Relaxed crystal structures

SmTh3Sn12 (P4/mmm), relaxed in r2SCAN:
{"group": "P4/mmm", "cell": {"a": 4.74, "c": 18.948}, "sites": [["Sm", "1a", 0, 0, 0], ["Th", "1b", 0, 0, 0.5], ["Th", "2g", 0, 0, 0.251], ["Sn", "1c", 0.5, 0.5, 0], ["Sn", "1d", 0.5, 0.5, 0.5], ["Sn", "2h", 0.5, 0.5, 0.2489], ["Sn", "4i", 0, 0.5, 0.1238], ["Sn", "4i", 0, 0.5, 0.3748]]}

ThAsSe (P4/nmm), relaxed in PBEsol:
{"group": "P4/nmm", "origin": 2, "cell": {"a": 4.079, "c": 8.436}, "sites": [["Th", "2c", 0.25, 0.25, 0.268], ["As", "2a", 0.75, 0.25, 0], ["Se", "2c", 0.25, 0.25, 0.6331]]}
